Relaxed point defects in Ba2Ti3O8 (C2/m)

Each is one defect in a periodic cell, named by the atoms that it adds and removes. Nearby atoms may have rearranged, and its site needn't be the most stable one. Unless it was free, the lattice is the bulk crystal's, which may come from another functional.

Te in place of one Ti atom (Ba10O40TeTi14, charge +2), relaxed in r2SCAN:
65
Lattice="-7.98 -3.0911 4.8628 2.7188 -3.0911 9.7548 -6.2262 9.2733 -0.0097" pbc="T T T"
O -1.258 1.332 0.542
O -5.801 3.164 1.922
Ti -7.045 4.696 2.406
O -5.848 6.171 2.366
O -2.136 3.074 2.501
O -8.357 6.2 2.472
Ti -7.14 7.597 2.518
O -2.15 -0.027 2.927
Ba -4.233 3.099 4.021
Ba -10.419 6.157 3.998
O -6.705 -1.772 4.321
O -0.444 -1.344 4.289
O -6.657 1.763 4.282
O -6.715 4.429 4.279
Ti -1.831 -0.002 4.869
Ti -7.962 3.071 4.859
O -3.067 -1.336 5.444
O -3.057 1.331 5.422
O -9.3 1.752 5.446
O -9.274 4.414 5.455
O -3.05 4.852 5.453
Ba -5.51 0.023 5.735
Ba -11.729 3.074 5.73
Ba -5.513 6.172 5.7
O -7.486 -3.101 6.727
O -1.351 0.009 6.797
O -7.555 3.026 6.789
O -7.607 0.014 7.249
Ti -2.613 4.474 7.215
O -7.605 6.181 7.209
Ti -2.591 -1.643 7.318
Ti -8.84 1.517 7.273
Ti -2.639 1.572 7.326
Ti -8.892 4.736 7.284
O -3.878 -3.088 7.392
Ti -8.871 -1.384 7.386
O -3.875 3.079 7.352
O -3.927 0.064 7.812
O -10.131 3.087 7.805
O -3.994 6.191 7.874
Ba -5.969 -3.078 8.902
Ba 0.25 0.018 8.872
Ba -5.974 3.07 8.866
O -8.43 -1.76 9.148
O -2.207 -1.322 9.147
O -2.184 1.34 9.155
O -8.427 1.76 9.177
O -8.414 4.428 9.157
Ti -3.519 0.02 9.743
Ti -9.652 3.095 9.729
O -4.765 -1.339 10.323
O -4.826 1.328 10.319
O -11.04 4.435 10.311
O -4.777 4.863 10.28
Ba -1.063 -3.069 10.603
Ba -7.25 -0.006 10.581
O -9.332 3.125 11.675
Ti -4.339 -4.51 12.083
O -3.126 -3.11 12.129
O -9.346 0.017 12.1
O -5.634 -3.08 12.236
Ti -4.44 -1.61 12.195
O -5.679 -0.067 12.678
O -10.224 1.759 14.059
Te -5.258 -6.182 14.615

Te in place of one Ti atom (Ba10O40TeTi14), loosely relaxed in r2SCAN:
65
Lattice="-7.98 -3.0911 4.8628 2.7188 -3.0911 9.7548 -6.2262 9.2733 -0.0097" pbc="T T T"
O -1.335 1.226 0.513
O -5.788 3.008 1.933
Ti -7.131 4.621 2.442
O -5.799 6.017 2.387
Ti -6.942 7.489 2.4
O -8.327 6.074 2.515
O -1.933 3.097 2.575
O -2.103 0.245 2.919
Ba -4.189 3.064 3.999
Ba -10.464 6.209 3.971
O -0.503 -1.352 4.222
O -6.801 -1.819 4.314
O -6.687 1.748 4.324
O -6.658 4.37 4.299
Ti -8 3.102 4.891
Ti -1.744 0.014 4.979
O -3.024 -1.341 5.415
O -3.082 1.29 5.443
O -9.324 4.454 5.398
O -3.117 4.884 5.397
O -9.256 1.78 5.512
Ba -5.51 -0.05 5.703
Ba -11.743 3.124 5.71
Ba -5.58 6.169 5.706
O -7.362 -3.603 6.649
O -1.309 -0.004 6.829
O -7.599 3.287 6.82
Ti -2.702 4.539 7.203
O -7.64 6.217 7.229
O -3.93 -3.012 7.333
Ti -2.655 -1.608 7.319
Te -8.731 -1.525 7.285
Ti -2.617 1.636 7.326
O -3.903 3.045 7.329
Ti -8.913 4.772 7.28
Ti -8.702 1.627 7.4
O -7.216 0.655 7.481
O -3.917 -0.049 7.82
O -10.224 3.269 7.816
O -4.037 5.943 7.809
Ba -5.972 3.04 8.842
Ba -5.966 -3.11 8.891
Ba 0.271 0.032 8.939
O -2.165 -1.33 9.174
O -2.206 1.342 9.157
O -8.508 4.523 9.167
O -8.358 -1.767 9.344
O -8.537 1.898 9.281
Ti -9.826 3.238 9.723
Ti -3.543 5.947 9.659
Ti -3.507 -0.044 9.752
O -4.808 -1.357 10.34
O -4.771 1.305 10.318
O -4.895 4.761 10.345
O -11.173 4.457 10.393
Ba -1.05 -3.1 10.607
Ba -7.25 0.107 10.57
O -9.389 3.183 11.67
O -9.387 -0.027 12.011
Ti -4.353 -4.532 12.241
O -3.121 -3.125 12.178
Ti -4.402 -1.621 12.224
O -5.631 -3.07 12.32
O -5.686 -0.036 12.694
O -10.136 1.7 13.911

Te in place of one Ti atom (Ba10O40TeTi14, charge +1, atomic moments summing to 0.9 μB), loosely relaxed in r2SCAN:
65
Lattice="-7.98 -3.0911 4.8628 2.7188 -3.0911 9.7548 -6.2262 9.2733 -0.0097" pbc="T T T"
O -1.311 1.35 0.523
O -5.806 3.135 1.925
Ti -7.073 4.656 2.438
O -5.842 6.168 2.355
Ti -7.12 7.55 2.428
O -2.149 3.131 2.488
O -8.358 6.159 2.501
O -2.186 0.046 2.928
Ba -4.232 3.068 4.039
Ba -10.456 6.149 3.999
O -6.679 -1.773 4.257
O -0.466 -1.329 4.27
O -6.674 1.755 4.277
O -6.655 4.419 4.286
Ti -7.973 3.087 4.87
Ti -1.781 -0.077 4.961
O -3.085 -1.353 5.448
O -9.282 1.783 5.421
O -9.27 4.438 5.443
O -3.057 4.844 5.437
O -3.052 1.31 5.458
Ba -5.508 -0.008 5.698
Ba -11.728 3.082 5.714
Ba -5.518 6.193 5.708
O -7.537 -2.99 6.798
O -1.316 -0.066 6.804
O -7.55 3.099 6.796
O -7.596 0.019 7.233
O -7.601 6.185 7.243
Te -8.855 -1.521 7.293
Ti -8.86 1.557 7.301
Ti -2.674 1.651 7.305
Ti -2.61 4.555 7.252
Ti -8.854 4.736 7.289
O -3.883 -3.09 7.398
Ti -2.634 -1.631 7.352
O -3.894 3.089 7.361
O -3.936 -0.005 7.809
O -10.151 3.101 7.8
O -3.951 6.134 7.802
Ba -5.95 -3.104 8.93
Ba 0.235 0.048 8.876
Ba -5.974 3.119 8.89
O -8.427 -1.744 9.198
O -2.21 -1.323 9.174
O -2.211 1.344 9.152
O -8.418 1.777 9.167
O -8.43 4.427 9.159
Ti -3.479 6.117 9.642
Ti -3.53 0.036 9.732
Ti -9.708 3.104 9.733
O -4.808 -1.319 10.332
O -4.816 1.342 10.31
O -11.036 4.415 10.325
O -4.778 4.855 10.349
Ba -1.053 -3.097 10.559
Ba -7.245 0.048 10.609
O -9.31 3.066 11.662
O -3.128 -3.086 12.09
O -9.371 -0.01 12.067
Ti -4.362 -4.527 12.167
Ti -4.393 -1.622 12.181
O -5.629 -3.087 12.255
O -5.669 0.013 12.685
O -10.162 1.739 14.021

Te in place of one Ti atom (Ba10O40TeTi14, charge +2), loosely relaxed in HSE06:
65
Lattice="-7.98 -3.0911 4.8628 2.7188 -3.0911 9.7548 -6.2262 9.2733 -0.0097" pbc="T T T"
O -1.309 1.394 0.59
O -5.811 3.14 1.923
Ti -7.071 4.639 2.444
O -5.854 6.166 2.35
Ti -7.113 7.519 2.425
O -8.347 6.168 2.511
O -2.11 3.033 2.554
O -2.165 0.183 2.896
Ba -4.207 3.075 4.027
Ba -10.445 6.144 4.018
O -6.671 -1.769 4.232
O -0.507 -1.305 4.243
O -6.687 1.751 4.259
O -6.679 4.407 4.285
Ti -7.987 3.059 4.844
Ti -1.803 -0.058 4.985
O -3.078 -1.327 5.432
O -9.297 1.764 5.441
O -3.054 1.322 5.481
O -9.261 4.413 5.472
O -3.058 4.833 5.469
Ba -5.545 -0.017 5.707
Ba -11.74 3.056 5.704
Ba -5.526 6.202 5.671
O -7.549 -2.884 6.825
O -1.303 -0.038 6.778
O -7.56 3.007 6.805
O -7.614 -0.052 7.197
O -7.617 6.184 7.203
Te -8.848 -1.513 7.3
Ti -8.857 1.612 7.308
Ti -2.671 1.658 7.318
Ti -2.606 4.53 7.262
Ti -8.835 4.783 7.281
O -3.87 -3.082 7.402
Ti -2.658 -1.615 7.358
O -3.874 3.087 7.402
O -3.918 -0.014 7.806
O -10.165 2.95 7.805
O -3.976 6.173 7.827
Ba -5.943 -3.075 8.938
Ba 0.261 0.031 8.875
Ba -5.956 3.136 8.916
O -8.425 -1.707 9.147
O -2.205 -1.329 9.143
O -2.207 1.327 9.144
O -8.474 4.42 9.119
O -8.382 1.78 9.159
Ti -3.532 0.041 9.738
Ti -9.705 3.067 9.76
O -4.792 -1.316 10.334
O -4.813 1.335 10.32
O -11.018 4.401 10.318
O -4.751 4.887 10.376
Ba -1.068 -3.096 10.545
Ba -7.257 0.029 10.597
O -9.306 3.046 11.657
O -3.139 -3.087 12.065
O -9.378 0.002 12.079
Ti -4.367 -4.519 12.151
O -5.615 -3.089 12.241
Ti -4.383 -1.64 12.169
O -5.678 0.014 12.689
O -10.182 1.761 14.038
Ti -11.444 3.05 14.476

Te in place of one Ti atom (Ba10O40TeTi14, charge +1, atomic moments summing to 0.9 μB), loosely relaxed in HSE06:
65
Lattice="-7.98 -3.0911 4.8628 2.7188 -3.0911 9.7548 -6.2262 9.2733 -0.0097" pbc="T T T"
O -1.312 1.349 0.572
O -5.81 3.175 1.923
O -5.857 6.158 2.323
Te -0.869 1.513 2.433
Ti -7.054 4.608 2.429
Ti -7.132 7.492 2.425
O -8.365 6.158 2.504
O -2.131 2.953 2.55
O -2.159 0.109 2.899
Ba -4.212 3.066 4.044
Ba -10.449 6.158 4.01
O -6.704 -1.768 4.247
O -0.492 -1.346 4.246
O -6.66 1.774 4.284
O -6.68 4.43 4.269
Ti -7.956 3.072 4.904
Ti -1.764 -0.091 5.009
O -3.079 -1.328 5.433
O -9.269 1.773 5.429
O -9.297 4.419 5.438
O -3.064 4.861 5.449
O -3.005 1.326 5.483
Ba -5.525 -0.023 5.701
Ba -11.726 3.054 5.708
Ba -5.532 6.189 5.705
O -7.543 -2.953 6.815
O -1.254 -0.115 6.777
O -7.533 3.194 6.773
O -7.6 -0.121 7.194
O -7.606 6.184 7.237
Ti -2.589 -1.7 7.343
Ti -8.855 1.494 7.309
Ti -2.707 1.707 7.313
Ti -8.893 4.673 7.27
O -3.871 -3.077 7.369
O -3.896 3.108 7.376
O -3.959 0.085 7.813
O -10.186 3.237 7.829
O -3.984 6.086 7.831
Ba -5.917 -3.107 8.912
Ba 0.253 0.036 8.901
Ba -5.98 3.131 8.895
O -2.245 -1.325 9.14
O -2.198 1.336 9.138
O -8.402 -1.759 9.155
O -8.445 1.787 9.178
O -8.413 4.432 9.176
Ti -3.471 6.09 9.617
Ti -3.557 0.066 9.672
Ti -9.693 3.144 9.718
O -4.787 -1.322 10.337
O -4.843 1.328 10.303
O -11.037 4.43 10.362
O -4.766 4.854 10.364
Ba -1.064 -3.055 10.56
Ba -7.277 0.036 10.593
O -9.334 3.079 11.679
O -3.126 -3.075 12.093
O -9.39 0.03 12.072
Ti -10.585 1.505 12.089
Ti -4.33 -4.48 12.174
Ti -4.426 -1.592 12.178
O -5.613 -3.059 12.281
O -5.648 -0.014 12.664
O -10.152 1.761 14.052

Te in place of one Ti atom (Ba10O40TeTi14), loosely relaxed in HSE06:
65
Lattice="-7.98 -3.0911 4.8628 2.7188 -3.0911 9.7548 -6.2262 9.2733 -0.0097" pbc="T T T"
O -1.337 1.228 0.527
O -5.789 3.009 1.926
Ti -7.132 4.623 2.438
O -5.801 6.015 2.368
Ti -6.929 7.477 2.394
O -8.316 6.062 2.511
O -1.931 3.104 2.577
O -2.133 0.268 2.922
Ba -4.182 3.067 3.989
Ba -10.448 6.192 3.97
O -0.518 -1.356 4.202
O -6.798 -1.82 4.299
O -6.684 1.755 4.312
O -6.661 4.372 4.293
Ti -8.003 3.11 4.886
Ti -1.75 0.018 4.99
O -3.029 -1.332 5.426
O -9.322 4.453 5.404
O -3.113 4.882 5.411
O -3.077 1.292 5.458
O -9.243 1.786 5.507
Ba -5.517 -0.045 5.708
Ba -11.733 3.129 5.705
Ba -5.582 6.174 5.713
O -7.371 -3.604 6.656
O -1.314 -0.012 6.819
O -7.603 3.289 6.821
Ti -2.704 4.538 7.207
O -7.65 6.22 7.219
Ti -2.666 -1.615 7.327
Te -8.77 -1.528 7.293
Ti -2.613 1.651 7.337
O -3.893 3.048 7.349
Ti -8.907 4.775 7.285
O -3.923 -3.014 7.351
Ti -8.689 1.623 7.391
O -7.231 0.65 7.456
O -3.918 -0.054 7.826
O -10.219 3.274 7.823
O -4.036 5.928 7.824
Ba -5.974 3.042 8.848
Ba -5.966 -3.103 8.899
Ba 0.276 0.032 8.938
O -2.172 -1.33 9.171
O -2.206 1.339 9.152
O -8.514 4.525 9.162
O -8.365 -1.776 9.34
O -8.534 1.901 9.272
Ti -9.817 3.236 9.723
Ti -3.537 5.949 9.664
Ti -3.512 -0.05 9.752
O -4.804 -1.358 10.346
O -4.775 1.295 10.321
O -4.889 4.764 10.347
O -11.169 4.453 10.396
Ba -1.046 -3.107 10.593
Ba -7.253 0.098 10.565
O -9.386 3.186 11.67
O -9.392 -0.027 12.006
Ti -4.339 -4.524 12.234
O -3.121 -3.127 12.164
Ti -4.402 -1.627 12.224
O -5.616 -3.067 12.332
O -5.68 -0.035 12.693
O -10.139 1.706 13.913
